Relaxed structures from a DFT study of a free-standing (011) film of 8 cation layers cut from polar orthorhombic (Pca21) ZrO2; polar axis c, with 1 × (F⁻ added on the positive face and O replaced by F on the negative face) per 38 Å² cell

They can include metastable forms, forms that only their symmetry keeps from distorting, and reference structures, such as a clean host or a free molecule. Many lattices were held, and may come from another functional. Learned potentials proposed many of the starting structures, and made any amorphous part.

A film (2 F, 31 O and 16 Zr atoms), relaxed in r2SCAN+rVV10:
49
Lattice="5.2732 0 0 0 7.1749 0 0 0 29" pbc="T T F"
F 5.225 6.76 6.98
O 4.054 1.74 8.699
Zr 0.125 0.152 8.797
O 1.34 1.824 8.772
O 3.578 4.448 9.213
O 0.893 5.296 9.179
Zr 0.027 3.413 9.267
Zr 2.781 1.677 10.321
O 3.984 6.982 10.354
Zr 2.478 5.387 10.54
O 1.341 0.143 10.677
O 4.489 2.71 11.025
O 1.653 3.392 10.957
O 3.894 5.154 12.217
Zr 5.082 7.092 12.26
O 1.265 5.47 12.497
O 3.268 0.963 12.553
Zr 0.174 3.626 12.579
O 0.681 1.558 13.12
O 4.03 3.37 14.081
Zr 2.815 5.266 14.077
Zr 2.479 1.73 14.23
O 1.427 3.654 14.327
O 4.599 6.425 14.313
O 1.962 6.919 14.902
O 3.859 1.569 15.861
Zr 5.094 3.427 15.975
Zr 0.153 7.144 16.017
O 1.214 1.834 16.129
O 3.318 4.63 16.127
O 0.671 5.143 16.643
O 4.035 6.923 17.621
Zr 2.779 1.665 17.696
Zr 2.44 5.299 17.801
O 1.397 0.025 17.937
O 4.547 2.865 17.976
O 1.899 3.333 18.452
O 3.814 5.158 19.442
Zr 5.097 6.978 19.433
O 3.366 1.041 19.679
O 1.187 5.393 19.736
Zr 0.061 3.523 19.825
O 0.689 1.506 20.2
Zr 2.688 5.174 21.213
Zr 2.411 1.694 21.283
O 3.887 3.298 21.288
F 4.644 6.282 21.431
O 1.42 3.585 21.547
O 2.252 7.004 22.02
